Relaxed structures: P63/mmc WSe2(0001) on P4/nmm NdSF(001)

5 cells of WSe2(0001) on 3 of NdSF(001), with [1-100] along [110]; the film is strained by +1.1% and −2.7% in the plane and +0.8% along its normal. The learned potential PET-MAD placed the film on the substrate, for up to three pairs of terminations. DFT then relaxed up to 6 Å on each side of the interface, with the rest of the substrate held and the rest of the film rigid, and the same atoms of each slab alone.

The interface (18 F, 18 Nd, 18 S, 40 Se and 20 W atoms), relaxed in r2SCAN+rVV10:
114
Lattice="3.932 3.932 0 -7.8641 3.932 0 0 0 60.48" pbc="T T F"
S -5.893 3.931 7.47
S -1.961 3.931 7.47
S 1.971 3.931 7.47
Nd 0.005 1.96 8.424
Nd -3.926 5.892 8.424
Nd 0.006 5.892 8.424
F -1.963 1.962 10.081
F -3.925 3.928 10.083
F 0.007 3.928 10.083
F -5.895 5.894 10.081
F -1.963 5.894 10.081
F -3.925 7.86 10.083
Nd -5.898 3.93 11.722
Nd -1.966 3.93 11.722
Nd 1.966 3.93 11.722
S -3.932 1.966 12.62
S 0 1.966 12.62
S -3.932 5.898 12.62
S -5.898 3.932 14.672
S -1.966 3.932 14.672
S 1.966 3.932 14.672
Nd -3.932 1.966 15.523
Nd 0 1.966 15.523
Nd -3.932 5.898 15.523
F 0 0 17.095
F -1.966 1.966 17.095
F 1.966 1.966 17.095
F -3.932 3.932 17.095
F 0 3.932 17.095
F -1.966 5.898 17.095
Nd -5.898 3.932 18.668
Nd -1.966 3.932 18.668
Nd 1.966 3.932 18.668
S -3.932 1.966 19.518
S 0 1.966 19.518
S -3.932 5.898 19.518
S -5.898 3.932 21.571
S -1.966 3.932 21.571
S 1.966 3.932 21.571
Nd -3.931 1.966 22.426
Nd 0.001 1.967 22.427
Nd -3.931 5.899 22.427
F 0.002 0.003 23.995
F -1.966 1.967 24
F -3.931 3.932 24.001
F 0.001 3.933 23.995
F -5.895 5.9 23.997
F -1.963 5.899 23.993
Nd -5.895 3.935 25.573
Nd -1.964 3.935 25.573
Nd 1.968 3.934 25.574
S 0.006 1.973 26.495
S -3.92 5.91 26.491
S -0.007 5.892 26.499
Se -0.452 0.519 29.847
Se -2.799 2.894 29.85
Se 0.342 3.676 29.848
Se -5.175 5.24 29.847
Se -2.021 6.033 29.846
W 0.869 1.847 31.521
W -4.631 3.421 31.522
W -1.482 4.212 31.525
W 1.661 4.995 31.524
W -3.848 6.562 31.521
Se -0.449 0.523 33.196
Se -2.806 2.889 33.197
Se 0.341 3.672 33.197
Se -5.17 5.243 33.195
Se -2.022 6.034 33.197
Se -1.018 2.304 36.569
Se 2.128 3.09 36.569
Se -6.523 3.877 36.569
Se -3.377 4.663 36.569
Se -0.232 5.449 36.569
W 0.808 1.77 38.246
W -4.697 3.342 38.246
W -1.552 4.129 38.246
W 1.594 4.915 38.246
W -3.911 6.488 38.246
Se -1.019 2.304 39.923
Se 2.127 3.091 39.923
Se -6.524 3.877 39.923
Se -3.378 4.664 39.923
Se -0.232 5.45 39.923
Se 0.813 1.772 43.166
Se -4.692 3.345 43.166
Se -1.546 4.132 43.166
Se 1.599 4.918 43.166
Se -3.905 6.491 43.166
W -1.012 2.308 44.841
W 2.133 3.094 44.841
W -6.517 3.88 44.841
W -3.371 4.667 44.841
W -0.226 5.453 44.841
Se 0.815 1.773 46.517
Se -4.69 3.345 46.517
Se -1.545 4.132 46.517
Se 1.601 4.918 46.517
Se -3.904 6.491 46.517
Se -1.014 2.31 49.837
Se 2.132 3.097 49.837
Se -6.519 3.883 49.837
Se -3.373 4.669 49.837
Se -0.228 5.456 49.837
W 0.81 1.776 51.508
W -4.694 3.349 51.508
W -1.549 4.135 51.508
W 1.597 4.921 51.508
W -3.908 6.494 51.508
Se -1.014 2.309 53.182
Se 2.132 3.096 53.182
Se -6.519 3.882 53.182
Se -3.373 4.668 53.182
Se -0.227 5.455 53.182

The strained slab of P63/mmc WSe2(0001) alone (40 Se and 20 W atoms), relaxed in r2SCAN+rVV10:
60
Lattice="3.932 3.932 0 -7.8641 3.932 0 0 0 38.4" pbc="T T F"
Se -0.441 0.533 7.559
Se -2.8 2.892 7.559
Se 0.345 3.678 7.559
Se -5.159 5.251 7.559
Se -2.014 6.037 7.559
W 0.881 1.854 9.232
W -4.624 3.427 9.232
W -1.478 4.214 9.233
W 1.667 5 9.232
W -3.837 6.573 9.232
Se -0.441 0.533 10.905
Se -2.8 2.892 10.905
Se 0.346 3.679 10.905
Se -5.159 5.251 10.905
Se -2.013 6.038 10.905
Se -0.978 2.346 14.171
Se 2.168 3.133 14.171
Se -6.482 3.919 14.171
Se -3.337 4.705 14.171
Se -0.191 5.492 14.171
W 0.848 1.812 15.848
W -4.657 3.385 15.848
W -1.511 4.171 15.848
W 1.634 4.958 15.848
W -3.87 6.53 15.848
Se -0.978 2.347 17.526
Se 2.168 3.133 17.526
Se -6.483 3.92 17.526
Se -3.337 4.706 17.526
Se -0.192 5.492 17.526
Se 0.853 1.815 20.768
Se -4.651 3.388 20.768
Se -1.506 4.174 20.768
Se 1.64 4.96 20.768
Se -3.865 6.533 20.768
W -0.972 2.35 22.443
W 2.174 3.136 22.443
W -6.476 3.923 22.443
W -3.331 4.709 22.443
W -0.185 5.495 22.443
Se 0.855 1.815 24.119
Se -4.65 3.388 24.119
Se -1.504 4.174 24.119
Se 1.641 4.96 24.119
Se -3.863 6.533 24.119
Se -0.974 2.353 27.439
Se 2.172 3.139 27.439
Se -6.478 3.925 27.439
Se -3.333 4.712 27.439
Se -0.187 5.498 27.439
W 0.851 1.818 29.11
W -4.654 3.391 29.11
W -1.508 4.178 29.11
W 1.637 4.964 29.11
W -3.867 6.537 29.11
Se -0.973 2.352 30.784
Se 2.172 3.138 30.784
Se -6.478 3.925 30.784
Se -3.332 4.711 30.784
Se -0.187 5.497 30.784
